Relaxed structures from a DFT study of one Fe atom on free-standing pristine monolayer h-BN

They can include metastable forms and reference structures, such as a clean host or a free molecule. Learned potentials proposed many of the starting structures, and made any amorphous part.

A slab (B36FeN36, net moment 2 μB), relaxed in r2SCAN+rVV10:
73
Lattice="14.9964 0 0 -7.4982 12.9873 0 0 0 14" pbc="T T F"
N 13.749 0.714 6.033
N 0.008 2.887 6.033
N 12.494 2.887 6.034
N 1.262 0.714 6.074
N 3.754 0.719 6.09
N 6.251 0.719 6.096
N 8.747 0.719 6.089
N 11.24 0.714 6.073
B 0.016 1.433 6.075
B 2.507 1.44 6.083
B 5.003 1.441 6.095
B 7.499 1.441 6.095
B 9.995 1.44 6.083
B 12.486 1.433 6.074
N 2.505 2.884 6.081
N 5.002 2.884 6.096
N 7.5 2.884 6.096
N 9.997 2.884 6.082
B -1.247 3.621 6.074
B 1.262 3.612 6.069
B 3.754 3.607 6.092
B 6.251 3.606 6.099
B 8.748 3.607 6.093
B 11.239 3.612 6.07
N 3.752 5.049 6.094
N 6.251 5.049 6.1
N 8.75 5.049 6.095
N -1.247 5.06 6.073
N 1.254 5.051 6.08
N 11.248 5.051 6.082
B -2.498 5.776 6.083
B 0.004 5.776 6.082
B 2.504 5.772 6.091
B 5.002 5.771 6.099
B 7.5 5.771 6.099
B 9.998 5.772 6.093
N -2.498 7.216 6.09
N 0.003 7.216 6.089
N 2.502 7.214 6.095
N 5.001 7.213 6.099
N 7.5 7.213 6.1
N 9.999 7.214 6.096
B -3.748 7.936 6.095
B -1.247 7.937 6.092
B 1.253 7.936 6.094
B 3.752 7.935 6.097
B 6.251 7.934 6.099
B 8.75 7.935 6.099
N -3.746 9.378 6.096
N -1.247 9.379 6.096
N 1.252 9.378 6.095
N 3.751 9.377 6.095
N 6.251 9.377 6.094
N 8.751 9.377 6.096
B -4.996 10.098 6.095
B -2.497 10.099 6.097
B 0.002 10.099 6.096
B 2.501 10.098 6.094
B 5.001 10.097 6.091
B 7.501 10.097 6.092
N -4.994 11.54 6.09
N -2.496 11.542 6.096
N 0.002 11.542 6.096
N 2.5 11.54 6.089
N 5 11.54 6.08
N 7.502 11.54 6.081
B -6.242 12.26 6.083
B -3.745 12.263 6.093
B -1.247 12.264 6.097
B 1.251 12.263 6.092
B 3.747 12.26 6.082
B 6.251 12.252 6.069
Fe -1.245 2.163 7.967

A slab (B36FeN36, net moment 2 μB), relaxed in r2SCAN+rVV10:
73
Lattice="14.9964 0 0 -7.4982 12.9873 0 0 0 14" pbc="T T F"
N 1.261 0.721 5.92
N 3.758 0.722 5.912
N 6.255 0.722 5.911
N 8.752 0.721 5.915
N 11.246 0.717 5.937
N 13.761 0.714 5.942
B 0.02 1.449 5.943
B 2.511 1.444 5.918
B 5.007 1.444 5.914
B 7.504 1.443 5.917
B 9.999 1.443 5.933
N 0.008 2.889 5.928
N 2.507 2.886 5.919
N 5.006 2.886 5.917
N 7.505 2.886 5.923
N 10.004 2.886 5.942
B -1.243 3.614 5.93
B 1.258 3.61 5.92
B 3.757 3.608 5.918
B 6.256 3.607 5.92
B 8.755 3.608 5.931
B 11.253 3.613 5.939
N -1.242 5.055 5.912
N 1.257 5.052 5.912
N 3.757 5.051 5.915
N 6.256 5.05 5.919
N 8.755 5.051 5.923
N 11.254 5.054 5.92
B -2.493 5.775 5.913
B 0.008 5.774 5.908
B 2.507 5.772 5.911
B 5.006 5.771 5.916
B 7.506 5.771 5.919
B 10.004 5.773 5.918
N -2.492 7.217 5.906
N 0.008 7.216 5.903
N 2.507 7.215 5.906
N 5.006 7.214 5.912
N 7.506 7.214 5.912
N 10.005 7.216 5.91
B -3.742 7.937 5.906
B -1.242 7.938 5.903
B 1.257 7.937 5.903
B 3.756 7.935 5.909
B 6.256 7.934 5.911
B 8.755 7.935 5.91
N -3.742 9.38 5.903
N -1.243 9.38 5.9
N 1.256 9.379 5.9
N 3.756 9.378 5.907
N 6.256 9.378 5.908
N 8.756 9.378 5.905
B -4.991 10.1 5.904
B -2.492 10.101 5.902
B 0.007 10.101 5.9
B 2.505 10.099 5.902
B 5.005 10.096 5.911
B 7.507 10.095 5.905
N -4.99 11.544 5.905
N -2.492 11.544 5.904
N 0.006 11.544 5.902
N 2.504 11.542 5.9
N 5.005 11.541 5.915
N 7.51 11.539 5.901
B -6.237 12.265 5.91
B -3.74 12.266 5.908
B -1.243 12.266 5.906
B 1.254 12.265 5.906
B 3.749 12.263 5.918
B 6.26 12.251 5.909
B 12.496 1.453 6.025
N 12.504 2.899 5.952
Fe 13.155 0.732 8.1

A slab (B36FeN36, net moment 2 μB), relaxed in r2SCAN+rVV10:
73
Lattice="14.9964 0 0 -7.4982 12.9873 0 0 0 14" pbc="T T F"
N 3.752 0.71 5.917
N 6.248 0.711 5.914
N 8.745 0.711 5.913
N 11.241 0.71 5.917
B 2.506 1.43 5.929
B 5 1.433 5.915
B 7.497 1.433 5.914
B 9.993 1.433 5.915
B 12.488 1.43 5.929
N -0.001 2.885 5.929
N 2.503 2.876 5.922
N 4.999 2.876 5.917
N 7.497 2.876 5.917
N 9.994 2.876 5.917
N 12.491 2.876 5.922
B -1.261 3.605 5.939
B 1.258 3.605 5.939
B 3.752 3.598 5.923
B 6.248 3.598 5.921
B 8.745 3.598 5.921
B 11.242 3.598 5.923
N -1.253 5.044 5.936
N 1.25 5.044 5.936
N 3.749 5.041 5.929
N 6.248 5.041 5.928
N 8.746 5.041 5.928
N 11.245 5.041 5.93
B -2.504 5.765 5.934
B -0.001 5.765 5.936
B 2.501 5.765 5.934
B 4.999 5.763 5.932
B 7.497 5.762 5.932
B 9.995 5.763 5.932
N -2.502 7.206 5.935
N -0.001 7.206 5.934
N 2.499 7.206 5.934
N 4.998 7.205 5.937
N 7.497 7.205 5.94
N 9.996 7.205 5.938
B -3.751 7.927 5.937
B -1.252 7.927 5.933
B 1.249 7.927 5.933
B 3.749 7.927 5.936
B 6.247 7.927 5.942
B 8.746 7.927 5.942
N -3.75 9.369 5.936
N -1.251 9.369 5.929
N 1.248 9.369 5.929
N 3.747 9.369 5.935
N 6.247 9.369 5.947
N 8.747 9.369 5.948
B -5 10.089 5.942
B -2.501 10.09 5.931
B -0.002 10.091 5.926
B 2.498 10.09 5.93
B 4.997 10.089 5.942
N -4.998 11.532 5.94
N -2.5 11.533 5.924
N -0.002 11.533 5.919
N 2.497 11.533 5.923
N 4.995 11.532 5.939
B -3.748 12.254 5.928
B -1.251 12.255 5.919
B 1.248 12.255 5.918
B 3.745 12.254 5.927
N 1.259 0.706 5.953
N 13.735 0.706 5.952
B -0.002 1.423 6.001
B 7.497 10.091 5.953
N 7.497 11.534 5.961
B -6.246 12.251 5.954
B 6.243 12.25 5.954
Fe 0.011 2.196 8.087

A slab (B36FeN36, net moment 2 μB), relaxed in r2SCAN+rVV10:
73
Lattice="14.9964 0 0 -7.4982 12.9873 0 0 0 14" pbc="T T F"
N 6.244 0.724 5.83
N 8.742 0.724 5.823
N 11.239 0.724 5.838
B 4.999 1.448 5.841
B 7.494 1.446 5.825
B 9.991 1.446 5.832
N 4.994 2.889 5.828
N 7.493 2.889 5.821
N 9.991 2.889 5.835
B 3.746 3.613 5.831
B 6.244 3.611 5.82
B 8.743 3.611 5.826
B 11.241 3.61 5.849
N -1.256 5.056 5.84
N 1.244 5.054 5.832
N 3.744 5.054 5.814
N 6.243 5.053 5.811
N 8.742 5.053 5.821
N 11.241 5.053 5.836
B -2.506 5.775 5.834
B -0.007 5.776 5.832
B 2.494 5.776 5.818
B 4.994 5.775 5.809
B 7.493 5.774 5.815
B 9.992 5.774 5.827
N -2.505 7.218 5.826
N -0.006 7.218 5.82
N 2.494 7.218 5.808
N 4.993 7.218 5.804
N 7.492 7.217 5.812
N 9.992 7.217 5.823
B -3.755 7.938 5.827
B -1.256 7.939 5.823
B 1.244 7.94 5.814
B 3.743 7.939 5.806
B 6.243 7.939 5.81
B 8.742 7.937 5.822
N -3.755 9.381 5.833
N -1.256 9.383 5.824
N 1.244 9.382 5.813
N 3.743 9.382 5.808
N 6.242 9.382 5.814
N 8.742 9.381 5.831
B -5.004 10.098 5.845
B -2.505 10.103 5.835
B -0.006 10.104 5.821
B 2.493 10.104 5.813
B 4.992 10.103 5.817
B 7.491 10.1 5.833
N -2.505 11.547 5.845
N -0.006 11.547 5.823
N 2.493 11.547 5.818
N 4.992 11.546 5.83
B -1.254 12.268 5.834
B 1.244 12.269 5.822
B 3.742 12.268 5.83
N 3.747 0.724 5.869
N 13.733 0.721 5.902
B 12.487 1.446 5.871
B 2.512 1.455 5.909
N -0.007 2.897 5.903
N 2.495 2.89 5.858
N 12.49 2.889 5.874
B -1.258 3.614 5.872
B 1.241 3.614 5.868
N -5.003 11.544 5.872
N 7.492 11.545 5.858
B -6.254 12.249 5.913
B -3.751 12.266 5.868
B 6.238 12.269 5.867
N 1.254 0.719 6.025
B -0.024 1.456 6.03
Fe 0.947 0.9 8.196

A slab (B36FeN36), relaxed in r2SCAN+rVV10:
73
Lattice="14.9964 0 0 -7.4982 12.9873 0 0 0 14" pbc="T T F"
Fe 0.126 0.132 5.859
N 1.603 1.284 5.895
B 0.428 1.875 6.358
B 2.66 1.625 6.788
N 13.567 0.504 6.889
N 0.077 3.044 7.029
B -6.338 12.052 7.052
N 3.765 0.756 7.191
B 12.475 1.36 7.224
N 12.521 2.841 7.274
N 2.566 2.981 7.334
B -1.238 3.61 7.288
N -5.039 11.535 7.333
B -3.781 12.295 7.315
B 1.317 3.712 7.378
N 7.407 11.435 7.396
B 6.11 12.167 7.385
B 4.997 1.451 7.524
B 11.272 3.567 7.508
N -2.546 11.557 7.548
N 11.226 0.687 7.597
N 10.01 2.862 7.625
N -1.249 5.037 7.579
N 11.255 5.018 7.613
B -2.502 5.755 7.645
B -5.027 10.089 7.586
N 6.232 0.719 7.664
B 7.488 1.432 7.746
B 9.991 1.418 7.674
N 5.012 2.891 7.692
B 3.778 3.641 7.697
B 8.763 3.586 7.745
B 10.005 5.742 7.735
B -0.01 5.773 7.746
N -2.515 7.202 7.729
B -3.765 7.925 7.722
N -3.778 9.375 7.662
N 8.726 9.356 7.721
B 7.448 10.026 7.711
B -2.534 10.11 7.662
B -1.284 12.265 7.663
N 8.733 0.707 7.773
N 7.506 2.874 7.782
B 6.259 3.597 7.828
N 8.755 5.029 7.803
N 1.262 5.084 7.768
N 9.992 7.192 7.768
B -1.275 7.935 7.804
B 8.742 7.91 7.83
N -1.288 9.382 7.792
N -0.041 11.538 7.808
N 4.932 11.482 7.814
B 3.704 12.239 7.783
B 1.214 12.254 7.84
B 7.506 5.749 7.924
N -0.026 7.211 7.883
B -0.036 10.097 7.87
N 2.457 11.528 7.926
N 6.255 5.036 7.967
N 3.754 5.055 7.976
B 2.503 5.782 7.969
B 5.004 5.759 8.05
N 7.496 7.193 7.96
B 1.222 7.929 8.009
B 6.237 7.904 8.043
N 6.217 9.34 7.964
N 1.21 9.373 8.007
B 2.463 10.089 8.032
B 4.958 10.062 7.991
N 2.478 7.213 8.1
N 4.988 7.197 8.138
B 3.73 7.921 8.141
N 3.713 9.359 8.119

A slab (B36FeN36, net moment 2 μB), relaxed in r2SCAN+rVV10:
73
Lattice="14.9964 0 0 -7.4982 12.9873 0 0 0 14" pbc="T T F"
N 1.25 0.723 6.035
N 13.737 0.723 6.034
N 7.494 11.537 6.034
N 3.747 0.72 6.083
N 6.245 0.72 6.097
N 8.742 0.72 6.097
N 11.24 0.72 6.083
B 2.505 1.448 6.071
B 4.997 1.442 6.093
B 7.494 1.442 6.099
B 9.99 1.442 6.094
B 12.482 1.448 6.071
B -0.005 1.457 6.077
N -0.005 2.896 6.076
N 2.496 2.887 6.083
N 4.995 2.885 6.095
N 7.494 2.885 6.099
N 9.992 2.885 6.096
N 12.491 2.887 6.084
B -1.256 3.611 6.086
B 1.246 3.611 6.085
B 3.747 3.608 6.094
B 6.245 3.606 6.099
B 8.743 3.607 6.1
B 11.241 3.608 6.095
N 3.745 5.05 6.097
N 6.244 5.049 6.1
N 8.743 5.049 6.101
N 11.242 5.05 6.099
N -1.255 5.052 6.094
N 1.246 5.052 6.093
B -2.505 5.772 6.099
B -0.005 5.772 6.096
B 2.496 5.772 6.097
B 4.995 5.77 6.099
B 7.494 5.77 6.1
B 9.992 5.77 6.101
N -2.504 7.214 6.1
N -0.005 7.214 6.1
N 2.495 7.214 6.099
N 4.994 7.213 6.097
N 7.494 7.213 6.096
N 9.993 7.213 6.099
B -3.753 7.934 6.098
B -1.254 7.935 6.101
B 1.245 7.935 6.1
B 3.744 7.934 6.097
B 6.243 7.932 6.094
B 8.744 7.932 6.095
N -3.752 9.376 6.093
N -1.254 9.378 6.1
N 1.244 9.378 6.099
N 3.742 9.376 6.092
N 6.243 9.376 6.083
N 8.745 9.376 6.084
B -4.999 10.096 6.085
B -2.502 10.099 6.096
B -0.005 10.099 6.099
B 2.493 10.099 6.095
B 4.99 10.096 6.084
B 7.494 10.088 6.072
N -4.994 11.537 6.075
N -2.501 11.542 6.092
N -0.005 11.542 6.098
N 2.492 11.542 6.091
N 4.984 11.537 6.074
B -6.24 12.257 6.077
B -3.748 12.263 6.085
B -1.253 12.264 6.097
B 1.244 12.264 6.096
B 3.739 12.263 6.084
B 6.23 12.257 6.077
Fe 7.485 12.983 7.966

A slab (B36FeN36, net moment 2 μB), relaxed in r2SCAN+rVV10:
73
Lattice="14.9964 0 0 -7.4982 12.9873 0 0 0 14" pbc="T T F"
Fe 7.488 12.983 6.031
N 3.752 0.723 7.919
N 6.25 0.723 7.896
N 8.747 0.723 7.892
N 11.245 0.723 7.913
B 5.002 1.445 7.902
B 7.498 1.445 7.89
B 9.995 1.445 7.899
B 0 1.46 7.928
B 2.51 1.45 7.932
B 12.487 1.451 7.93
N 0 2.899 7.93
N 2.501 2.89 7.916
N 5 2.888 7.894
N 7.498 2.888 7.886
N 9.997 2.888 7.898
N 12.496 2.89 7.921
B -1.251 3.615 7.919
B 1.251 3.615 7.914
B 3.751 3.611 7.895
B 6.249 3.609 7.884
B 8.747 3.609 7.887
B 11.245 3.611 7.904
N -1.25 5.055 7.906
N 1.251 5.055 7.898
N 3.75 5.053 7.882
N 6.249 5.052 7.876
N 8.748 5.052 7.883
N 11.247 5.053 7.898
B -2.5 5.775 7.898
B 0 5.776 7.896
B 2.5 5.775 7.883
B 4.999 5.773 7.874
B 7.498 5.773 7.877
B 9.997 5.773 7.889
N -2.499 7.217 7.894
N 0 7.217 7.886
N 2.499 7.217 7.874
N 4.999 7.216 7.871
N 7.498 7.216 7.88
N 9.998 7.216 7.89
B -3.748 7.937 7.895
B -1.249 7.938 7.889
B 1.25 7.938 7.878
B 3.749 7.937 7.873
B 6.248 7.935 7.879
B 8.749 7.935 7.89
N -3.747 9.379 7.902
N -1.249 9.381 7.889
N 1.249 9.381 7.877
N 3.747 9.379 7.88
N 6.247 9.379 7.895
N 8.75 9.379 7.906
B -4.995 10.099 7.911
B -2.498 10.102 7.899
B 0 10.102 7.884
B 2.498 10.102 7.881
B 4.995 10.099 7.893
B 7.498 10.091 7.916
N -4.989 11.54 7.926
N -2.496 11.545 7.905
N 0 11.545 7.888
N 2.497 11.545 7.89
N 4.989 11.54 7.911
B -6.235 12.26 7.925
B -3.743 12.266 7.917
B -1.248 12.267 7.896
B 1.248 12.267 7.889
B 3.744 12.266 7.903
B 6.235 12.26 7.918
N 1.255 0.726 7.969
N 13.742 0.726 7.967
N 7.499 11.539 7.96
